Relaxed structures from a DFT study of an O vacancy near the interface of Si4O5N2 on Si(001)

They can include metastable forms and reference structures, such as a clean host or a free molecule. Learned potentials proposed many of the starting structures, and made any amorphous part.

A periodic cell (H6N22O53Si154, charge +2), relaxed in HSE06:
235
Lattice="11.5491 0 0 0 11.5491 0 -0.5436 -0.5228 28.8671" pbc="T T T"
O 10.93 7.379 0.175
O 3.305 11.323 0.331
O 0.399 11.355 0.325
Si 10.31 11.425 0.53
Si 9.316 3.874 0.622
O 5.16 6.052 0.604
Si 4.944 11.271 0.638
Si 2.194 3.583 0.651
Si 4.577 7.56 0.661
Si 5.201 3.322 0.865
Si 9.488 7.482 1.025
Si 2.277 7.596 1.034
Si 1.852 11.357 1.133
Si 9.562 1.799 1.827
O 5.571 8.099 1.83
Si 1.784 5.534 2.033
Si 9.548 9.601 1.991
Si 5.478 1.475 2.143
Si 5.471 5.276 2.056
Si 1.834 1.84 2.224
Si 9.378 5.55 2.258
Si 5.532 9.68 2.298
Si 1.812 9.429 2.39
Si 7.579 1.72 3.267
Si 11.352 1.855 3.416
Si 7.385 5.621 3.437
Si 11.402 5.561 3.445
Si 7.609 9.66 3.405
Si 3.637 5.565 3.511
Si 11.335 9.454 3.528
Si 3.685 1.726 3.63
Si 3.683 9.562 3.743
Si 7.485 3.647 4.731
Si 7.484 7.618 4.716
Si 7.57 -0.062 4.827
Si 11.343 7.496 4.82
Si 11.351 11.445 4.787
Si 3.687 3.683 4.912
Si 11.366 3.695 4.862
Si 3.681 7.51 4.875
Si 3.625 11.445 5.049
Si 9.391 7.52 6.138
Si 1.732 3.666 6.23
Si 5.63 3.655 6.208
Si 9.398 3.682 6.159
Si 1.719 7.522 6.184
Si 5.622 7.543 6.182
Si 5.64 11.412 6.216
Si 9.463 11.428 6.195
Si 1.651 11.419 6.25
Si 5.625 5.607 7.536
Si 9.396 5.609 7.53
Si 1.685 9.457 7.527
Si 5.591 9.464 7.543
Si 9.42 9.46 7.509
Si 5.604 1.747 7.585
Si 1.702 1.762 7.603
Si 9.431 1.774 7.569
Si 1.721 5.611 7.562
Si 3.655 1.719 8.903
Si 7.51 1.728 8.936
Si 11.342 1.751 8.948
Si 3.671 5.606 8.889
Si 7.506 5.599 8.93
Si 11.332 5.603 8.907
Si 3.622 9.464 8.855
Si 7.507 9.456 8.901
Si 11.334 9.455 8.894
Si 3.651 3.648 10.222
Si 3.626 7.559 10.23
Si 7.486 3.654 10.257
Si 11.349 3.669 10.274
Si 7.491 7.54 10.264
Si 11.347 7.55 10.254
Si 3.626 11.343 10.263
Si 7.487 11.351 10.308
Si 11.347 11.354 10.297
Si 5.522 -0.211 11.645
Si 1.75 3.614 11.604
Si 9.407 3.612 11.585
Si 5.549 3.653 11.591
Si 1.718 7.505 11.633
Si 5.538 7.602 11.591
Si 9.426 7.555 11.598
Si 9.424 -0.204 11.658
Si 1.735 11.327 11.669
Si 5.468 5.639 12.837
Si 9.444 5.571 12.823
Si 1.732 5.529 12.939
Si 1.722 1.71 13.024
Si 5.495 1.728 12.963
Si 9.399 1.722 13.006
Si 9.408 9.433 13.039
Si 1.771 9.402 13.056
Si 5.564 9.459 13.085
Si 7.461 5.716 13.998
Si -0.237 5.361 14.212
Si 7.414 1.718 14.292
Si 3.637 5.596 14.331
Si -0.222 1.658 14.372
Si 3.635 1.767 14.42
Si -0.195 9.319 14.357
Si 3.67 9.367 14.513
Si 7.511 9.562 14.469
Si 7.268 3.818 15.262
Si -0.119 7.264 15.514
Si 7.467 7.477 15.55
Si -0.25 11.244 15.709
Si 3.712 -0.175 15.764
Si 11.229 3.533 15.791
Si 3.546 3.728 15.786
Si 7.504 -0.017 15.926
Si 3.683 7.392 15.898
Si 9.447 6.904 16.634
Si 9.012 3.757 16.711
Si 5.573 4.379 16.794
Si 1.692 0.09 16.894
Si 5.744 6.723 16.951
Si 1.645 6.777 16.991
H 1.664 1.576 17.054
Si 1.601 4.219 17.107
Si 5.525 -0.097 17.293
Si 9.541 -0.017 17.255
N 9.256 5.319 17.411
O 8.247 2.652 17.739
O 5.379 10.041 18.205
O 9.143 10.224 18.203
O 6.009 3.888 18.341
N 9.667 7.564 18.293
O 1.33 7.771 18.289
N 5.589 1.283 18.42
O 10.133 0.957 18.487
O 6.286 6.907 18.516
Si 6.851 2.526 18.583
O 1.704 3.38 18.574
Si 9.643 5.942 18.927
Si 8.872 8.854 18.87
Si 1.865 -0.259 19.171
O 11.094 5.469 19.465
Si 4.43 9.85 19.534
N 3.538 -0.207 19.56
O 3.414 8.578 19.575
Si 1.812 8.261 19.744
Si 4.481 1.235 19.778
Si 7.073 6.919 19.928
Si 10.645 1.054 20.005
N 7.732 8.593 20.017
N 0.905 1.049 20.143
O 7.38 2.258 20.081
Si 1.81 2.889 20.102
N 8.471 5.874 20.143
N 1.215 9.902 20.099
N 3.36 2.376 20.589
O 1.379 6.989 20.723
O 7.526 -0.339 20.79
Si 0.402 5.637 20.841
O 5.393 9.655 20.816
O 10.478 -0.349 20.86
O 10.07 2.25 20.912
O 1.202 4.16 20.982
H 6.077 6.73 20.977
Si 6.985 9.723 21.094
Si 7.01 1.153 21.219
Si 0.494 10.955 21.227
N 5.332 1.125 21.304
Si 9.016 5.605 21.767
N 10.738 5.877 22.046
Si 3.88 1.54 22.11
H 2.988 0.385 22.184
O 8.69 4.083 22.197
Si 9.225 2.571 22.301
O 7.921 1.616 22.467
O 8.061 6.657 22.539
O 7.355 9.224 22.579
O 0.833 10.914 22.751
Si 7.234 7.79 23.345
O 5.647 7.443 23.371
O 3.992 2.081 23.631
O 10.18 2.327 23.563
Si 10.974 6.192 23.746
H 1.161 4.646 23.833
O 10.846 7.783 24.064
N 0.864 5.474 24.33
O 3.259 8.115 24.32
H 7.116 4.366 24.403
O 9.634 5.578 24.433
Si 1.126 11.082 24.374
O 2.637 0.026 24.552
Si 4.728 7.531 24.708
O 0.147 0.683 24.898
N 7.849 7.77 24.929
Si 3.7 1.162 24.992
Si 10.477 1.726 25.045
N 0.912 9.549 25.066
N 7.137 4.982 25.199
Si 10.937 8.815 25.329
O 4.639 6.052 25.39
Si 8.403 6.115 25.351
O 9.82 9.972 25.407
O 5.039 0.409 25.457
Si 2.227 8.551 25.512
O 9.208 0.95 25.657
N 5.392 8.648 25.829
O 10.88 2.943 25.997
Si 1.364 5.603 25.991
N 7.296 10.576 26.049
Si 7.069 8.86 26.055
O 3.092 2.08 26.151
Si 5.768 5.181 26.204
O 1.797 7.144 26.173
Si 8.923 11.028 26.275
O 2.517 4.566 26.439
O 2.978 9.424 26.625
Si 5.984 -0.038 26.715
O 10.906 7.985 26.706
N 5.14 3.721 26.845
N 0.029 5.332 27.04
N 8.91 6.21 26.957
Si 3.44 3.387 27.073
Si 4.459 9.135 27.181
O 6.534 1.323 27.397
Si -0.397 3.704 27.396
O 6.33 6.085 27.434
Si 10.491 6.595 27.446
O 7.479 8.414 27.561
N 5.105 10.568 27.891
O 9.253 10.995 27.855
Si 6.109 2.791 27.987
Si 7.662 6.836 27.97
O 0.755 2.885 28.16
O 4.348 7.923 28.222
O 9.942 3.68 28.427
O 7.47 3.482 28.507
H 1.234 7.309 28.537
N 3.204 3.041 28.762

A periodic cell (H6N22O53Si154, charge +1, net moment 1 μB), relaxed in HSE06:
235
Lattice="11.5491 0 0 0 11.5491 0 -0.5436 -0.5228 28.8671" pbc="T T T"
O 10.928 7.346 0.172
O 3.305 11.32 0.333
O 0.397 11.353 0.329
Si 10.307 11.415 0.53
Si 9.314 3.861 0.613
O 5.164 6.045 0.609
Si 4.945 11.263 0.629
Si 2.201 3.578 0.655
Si 4.581 7.552 0.664
Si 5.203 3.314 0.854
Si 9.485 7.466 1.014
Si 2.28 7.591 1.031
Si 1.851 11.354 1.133
Si 9.563 1.792 1.827
O 5.566 8.091 1.841
Si 1.789 5.53 2.034
Si 9.551 9.587 1.986
Si 5.48 1.468 2.138
Si 5.473 5.264 2.057
Si 1.839 1.836 2.228
Si 9.376 5.539 2.253
Si 5.533 9.676 2.296
Si 1.815 9.424 2.388
Si 7.579 1.719 3.267
Si 11.355 1.855 3.416
Si 7.386 5.616 3.437
Si 11.402 5.559 3.441
Si 7.611 9.656 3.402
Si 3.641 5.563 3.513
Si 11.337 9.45 3.527
Si 3.691 1.724 3.632
Si 3.685 9.563 3.743
Si 7.487 3.645 4.734
Si 7.487 7.615 4.716
Si 7.573 -0.065 4.824
Si 11.345 7.493 4.82
Si 11.355 11.444 4.785
Si 3.69 3.683 4.915
Si 11.369 3.696 4.862
Si 3.686 7.511 4.877
Si 3.629 11.445 5.051
Si 9.394 7.522 6.139
Si 1.735 3.67 6.232
Si 5.633 3.659 6.212
Si 9.402 3.686 6.161
Si 1.722 7.524 6.186
Si 5.626 7.546 6.185
Si 5.644 11.415 6.217
Si 9.467 11.432 6.192
Si 1.654 11.422 6.251
Si 5.63 5.612 7.543
Si 9.4 5.613 7.535
Si 1.689 9.461 7.529
Si 5.597 9.469 7.546
Si 9.426 9.465 7.507
Si 1.705 1.766 7.604
Si 5.608 1.751 7.587
Si 9.437 1.778 7.568
Si 1.726 5.615 7.567
Si 3.659 1.726 8.906
Si 7.516 1.735 8.935
Si 3.676 5.615 8.898
Si 7.511 5.607 8.939
Si 11.335 5.611 8.913
Si 3.626 9.473 8.859
Si 7.516 9.467 8.901
Si 11.338 9.464 8.896
Si 11.347 1.758 8.95
Si 3.655 3.655 10.227
Si 3.632 7.572 10.238
Si 7.496 -0.187 10.309
Si 11.352 -0.186 10.301
Si 7.493 3.657 10.262
Si 11.354 3.675 10.278
Si 7.502 7.556 10.267
Si 11.352 7.562 10.259
Si 3.631 11.353 10.268
Si 5.531 -0.197 11.645
Si 1.754 3.625 11.61
Si 9.413 3.617 11.593
Si 5.556 3.655 11.596
Si 1.722 7.525 11.64
Si 5.55 7.626 11.593
Si 9.435 7.575 11.607
Si 1.739 -0.208 11.675
Si 9.429 -0.187 11.663
Si 9.454 5.583 12.819
Si 5.489 5.655 12.821
Si 1.737 5.545 12.937
Si 1.724 1.723 13.033
Si 5.5 1.732 12.976
Si 9.412 1.732 13.023
Si 1.773 9.421 13.068
Si 5.574 9.484 13.094
Si 9.415 9.457 13.051
Si 7.472 5.728 13.996
Si -0.234 5.377 14.212
Si 7.422 1.721 14.304
Si 3.661 5.621 14.304
Si -0.209 1.668 14.397
Si 3.634 1.764 14.431
Si -0.192 9.364 14.377
Si 3.677 9.406 14.52
Si 7.519 9.593 14.483
Si 7.283 3.828 15.261
Si -0.12 7.293 15.496
Si 7.475 7.495 15.54
Si 3.568 3.755 15.743
Si -0.216 -0.275 15.762
Si 3.678 -0.158 15.811
Si 11.248 3.555 15.803
Si 3.7 7.416 15.869
Si 7.523 0.007 15.961
Si 9.452 6.927 16.632
Si 9.02 3.768 16.721
Si 5.582 4.393 16.784
Si 5.751 6.739 16.939
Si 1.66 6.797 16.938
Si 1.69 0.081 17.032
H 1.678 1.578 17.09
Si 1.65 4.284 17.062
Si 5.52 -0.072 17.305
Si 9.572 0.025 17.314
N 9.251 5.34 17.398
O 8.245 2.673 17.75
O 1.346 7.751 18.25
O 5.361 10.076 18.22
O 9.139 10.236 18.202
O 6.011 3.905 18.329
N 9.66 7.582 18.289
N 5.584 1.299 18.431
O 10.151 0.971 18.539
O 1.864 3.574 18.537
O 6.292 6.926 18.501
Si 6.846 2.54 18.596
Si 9.639 5.96 18.918
Si 8.885 8.876 18.891
Si 1.794 -0.181 19.371
O 11.085 5.482 19.445
O 3.419 8.582 19.537
Si 4.401 9.878 19.544
N 3.513 -0.185 19.614
Si 1.817 8.262 19.704
Si 4.47 1.258 19.796
Si 7.072 6.936 19.917
Si 10.791 1.083 20.047
N 0.962 1.325 19.966
Si 1.817 2.911 20.021
N 7.728 8.607 20.021
O 7.361 2.279 20.097
N 8.465 5.887 20.131
N 1.182 9.846 20.122
N 3.39 2.437 20.566
O 1.386 6.986 20.688
O 7.507 -0.33 20.806
O 10.542 -0.344 20.802
Si 0.414 5.635 20.812
O 5.377 9.65 20.817
O 10.089 2.233 20.944
O 1.204 4.178 20.941
H 6.073 6.741 20.962
Si 6.965 9.732 21.095
Si 6.992 1.166 21.234
N 5.317 1.13 21.329
Si 0.069 10.139 21.425
Si 9.02 5.6 21.75
N 10.741 5.878 22.029
Si 3.844 1.585 22.093
H 2.902 0.472 22.167
O 8.691 4.083 22.181
Si 9.229 2.566 22.295
O 7.913 1.625 22.478
O 8.062 6.646 22.536
O 7.338 9.217 22.578
O 0.781 10.813 22.716
Si 7.228 7.779 23.332
O 5.641 7.425 23.368
O 3.977 2.088 23.637
O 10.149 2.35 23.591
Si 10.971 6.176 23.727
H 1.194 4.664 23.793
O 10.837 7.76 24.082
N 0.86 5.459 24.319
O 3.252 8.102 24.326
Si 1.099 11.037 24.303
H 7.115 4.349 24.396
O 9.635 5.559 24.427
O 2.609 0.004 24.516
Si 4.722 7.519 24.702
O 0.128 0.644 24.856
N 7.841 7.755 24.92
Si 3.672 1.135 24.963
Si 10.479 1.7 25.033
N 0.907 9.529 25.084
N 7.134 4.967 25.192
Si 8.403 6.102 25.334
Si 10.939 8.794 25.342
O 5.011 0.376 25.443
O 4.634 6.041 25.39
O 9.81 9.942 25.425
Si 2.218 8.534 25.518
O 9.211 0.931 25.668
N 5.389 8.634 25.826
O 10.901 2.897 26.009
Si 1.361 5.581 25.975
Si 7.067 8.846 26.043
N 7.29 10.563 26.044
O 3.089 2.042 26.154
Si 5.765 5.167 26.194
O 1.801 7.118 26.177
Si 8.917 11.012 26.277
O 2.509 4.536 26.423
O 2.974 9.397 26.638
Si 5.969 -0.052 26.693
O 10.911 7.967 26.723
N 5.134 3.707 26.835
N 8.908 6.195 26.945
N 0.028 5.308 27.032
Si 3.435 3.359 27.055
Si 4.46 9.119 27.178
O 6.519 1.309 27.376
Si -0.395 3.681 27.392
O 6.329 6.064 27.43
Si 10.49 6.569 27.439
O 7.477 8.399 27.552
N 5.102 10.556 27.885
O 9.239 10.978 27.862
Si 6.105 2.776 27.97
Si 7.661 6.821 27.955
O 0.75 2.87 28.179
O 4.365 7.913 28.23
O 9.939 3.67 28.42
O 7.468 3.46 28.499
H 1.233 7.302 28.536
N 3.206 3.032 28.755

A periodic cell (H6N22O53Si154), relaxed in HSE06:
235
Lattice="11.5491 0 0 0 11.5491 0 -0.5436 -0.5228 28.8671" pbc="T T T"
O 10.92 7.34 0.126
O 3.304 11.328 0.337
O 0.403 11.365 0.323
Si 9.314 3.849 0.543
Si 10.311 11.424 0.517
O 5.142 6.052 0.601
Si 4.946 11.269 0.622
Si 2.185 3.595 0.681
Si 4.574 7.565 0.654
Si 5.167 3.311 0.842
Si 9.489 7.477 0.985
Si 2.279 7.601 1.035
Si 1.852 11.366 1.136
Si 9.574 1.803 1.812
O 5.574 8.098 1.824
Si 5.472 5.264 2.041
Si 9.569 9.591 1.978
Si 5.482 1.475 2.135
Si 1.807 5.547 2.056
Si 1.847 1.844 2.243
Si 9.412 5.532 2.199
Si 5.545 9.681 2.286
Si 1.823 9.437 2.393
Si 7.589 1.728 3.257
Si 11.359 1.864 3.418
Si 7.415 5.607 3.397
Si 11.41 5.568 3.44
Si 7.626 9.658 3.393
Si 3.663 5.575 3.524
Si 11.347 9.46 3.531
Si 3.704 1.729 3.642
Si 3.701 9.571 3.742
Si 7.506 3.655 4.726
Si 7.511 7.609 4.697
Si 7.59 -0.059 4.817
Si 11.361 7.501 4.826
Si 11.368 11.454 4.791
Si 3.709 3.692 4.922
Si 11.382 3.707 4.866
Si 3.706 7.523 4.887
Si 3.648 11.449 5.058
Si 9.409 7.532 6.142
Si 9.481 -0.106 6.197
Si 1.753 3.682 6.239
Si 5.657 3.673 6.215
Si 9.416 3.699 6.165
Si 1.741 7.532 6.197
Si 5.655 7.554 6.183
Si 5.668 11.424 6.221
Si 1.673 11.432 6.258
Si 9.419 5.627 7.543
Si 1.711 9.472 7.542
Si 9.446 9.477 7.513
Si 1.731 1.777 7.614
Si 5.636 1.763 7.591
Si 9.458 1.791 7.574
Si 1.748 5.623 7.585
Si 5.657 5.626 7.551
Si 5.628 9.478 7.551
Si 3.689 1.742 8.917
Si 7.54 1.75 8.946
Si 3.707 5.627 8.914
Si 11.352 5.624 8.928
Si 3.656 9.485 8.868
Si 7.543 9.483 8.915
Si 11.358 9.479 8.908
Si 11.371 1.772 8.958
Si 7.535 5.624 8.956
Si -0.173 -0.168 10.315
Si 3.667 -0.182 10.28
Si 7.527 -0.17 10.325
Si -0.175 3.686 10.294
Si 3.697 3.668 10.25
Si 7.522 3.671 10.277
Si -0.175 7.578 10.274
Si 3.663 7.587 10.255
Si 7.533 7.576 10.288
Si 9.434 3.618 11.618
Si 1.783 3.658 11.616
Si 5.6 3.662 11.632
Si 5.581 7.648 11.615
Si 9.465 7.593 11.635
Si 1.77 -0.183 11.683
Si 5.567 -0.183 11.666
Si 9.457 -0.166 11.687
Si 1.747 7.55 11.653
Si 9.491 5.588 12.832
Si 5.541 5.676 12.842
Si 5.559 1.731 13.02
Si 1.754 1.76 13.03
Si 1.77 5.575 12.958
Si 9.424 1.74 13.072
Si 1.8 9.449 13.08
Si 5.61 9.504 13.126
Si 9.449 9.483 13.08
Si 7.525 5.729 14.026
Si -0.202 5.404 14.236
Si 3.708 5.668 14.313
Si -0.168 1.711 14.405
Si 7.453 1.667 14.413
Si 3.66 1.808 14.427
Si -0.154 9.414 14.405
Si 3.699 9.448 14.54
Si 7.557 9.587 14.524
Si 7.306 3.822 15.28
Si -0.098 7.333 15.501
Si 7.577 7.493 15.569
Si 3.619 3.797 15.739
Si -0.182 -0.206 15.779
Si 3.662 -0.096 15.813
Si -0.265 3.579 15.834
Si 3.773 7.462 15.889
Si 7.556 -0.092 16.109
Si 9.039 3.777 16.74
Si 5.62 4.445 16.809
Si 9.532 6.975 16.757
Si 1.712 6.796 16.881
Si 5.849 6.806 16.967
Si 1.702 0.179 17.086
H 1.689 1.684 17.071
Si 1.715 4.346 17.054
Si 5.443 -0.11 17.347
Si 9.684 -0.047 17.433
N 9.288 5.335 17.413
O 8.239 2.693 17.764
O 4.983 10.044 18.174
O 5.992 3.892 18.338
O 1.37 7.6 18.264
O 9.687 10.134 18.299
N 9.87 7.497 18.387
O 10.162 1.097 18.538
N 5.596 1.274 18.465
O 6.451 7.094 18.481
Si 6.847 2.54 18.608
O 2.013 3.849 18.6
Si 9.717 5.89 18.949
Si 9.802 8.898 19.328
Si 1.75 0.116 19.481
O 11.086 5.245 19.518
Si 4.182 9.925 19.626
N 3.469 -0.049 19.731
Si 4.498 1.323 19.838
Si 7.339 7.18 19.847
Si 1.39 8.103 19.777
N 0.949 1.663 19.905
O 2.859 8.93 19.87
Si 10.795 1.342 20.031
Si 1.909 3.095 20.039
O 7.328 2.31 20.125
N 8.502 5.895 20.129
N 8.167 8.724 20.055
N -0.104 9.01 20.177
N 3.467 2.566 20.576
O 5.441 9.57 20.616
O 1.381 6.785 20.744
O 7.48 -0.292 20.767
O 10.617 -0.061 20.858
O 10.031 2.452 20.926
Si 0.365 5.514 20.895
H 6.302 7.108 20.882
Si 7.064 9.712 20.97
Si 0.363 10.496 20.956
O 1.267 4.17 21.113
Si 6.978 1.174 21.251
N 5.306 1.155 21.391
Si 8.955 5.601 21.753
Si 3.838 1.69 22.105
N 10.677 5.801 22.063
H 2.795 0.667 22.151
O 8.531 4.124 22.246
Si 9.166 2.644 22.3
O 7.922 1.615 22.484
O 7.254 9.244 22.525
O 0.893 10.513 22.509
O 8.062 6.671 22.57
Si 7.188 7.817 23.289
O 5.61 7.417 23.36
O 10.103 2.453 23.588
O 3.963 2.127 23.673
H 1.251 4.762 23.72
Si 10.923 6.159 23.73
O 10.772 7.755 24.032
Si 1.101 10.937 24.085
N 0.83 5.467 24.308
O 3.226 8.097 24.316
O 2.57 -0.008 24.423
H 7.051 4.409 24.361
O 0.057 0.548 24.495
O 9.616 5.553 24.483
Si 4.699 7.526 24.691
Si 3.622 1.114 24.94
Si 10.521 1.66 24.927
N 7.799 7.786 24.896
N 0.886 9.504 25.012
N 7.09 4.986 25.187
Si 8.353 6.132 25.316
Si 10.913 8.779 25.288
O 4.959 0.351 25.431
O 4.595 6.058 25.403
O 9.788 9.923 25.426
Si 2.186 8.518 25.502
O 9.274 0.921 25.647
N 5.358 8.657 25.811
O -0.449 2.758 25.955
Si 1.332 5.569 25.955
Si 7.039 8.868 26.023
N 7.279 10.589 26.033
O 3.05 2 26.162
Si 5.728 5.18 26.195
O 1.794 7.1 26.185
Si 8.918 11.018 26.26
O 2.466 4.506 26.408
O 2.932 9.396 26.625
Si 5.944 -0.042 26.671
O 10.91 7.932 26.664
N 5.094 3.712 26.826
N 8.859 6.22 26.931
Si 3.399 3.336 27.039
N -0.021 5.269 26.985
Si 4.425 9.136 27.159
O 6.493 1.327 27.345
Si -0.403 3.62 27.32
O 6.295 6.069 27.44
Si 10.457 6.549 27.392
O 7.432 8.42 27.54
Si 7.625 6.845 27.946
N 5.079 10.569 27.87
O 9.235 10.986 27.852
Si 6.06 2.78 27.959
O 9.819 3.552 28.203
O 4.342 7.934 28.223
O 0.68 2.888 28.255
H 1.218 7.294 28.542
O 7.39 3.475 28.551
N 3.168 3.029 28.747
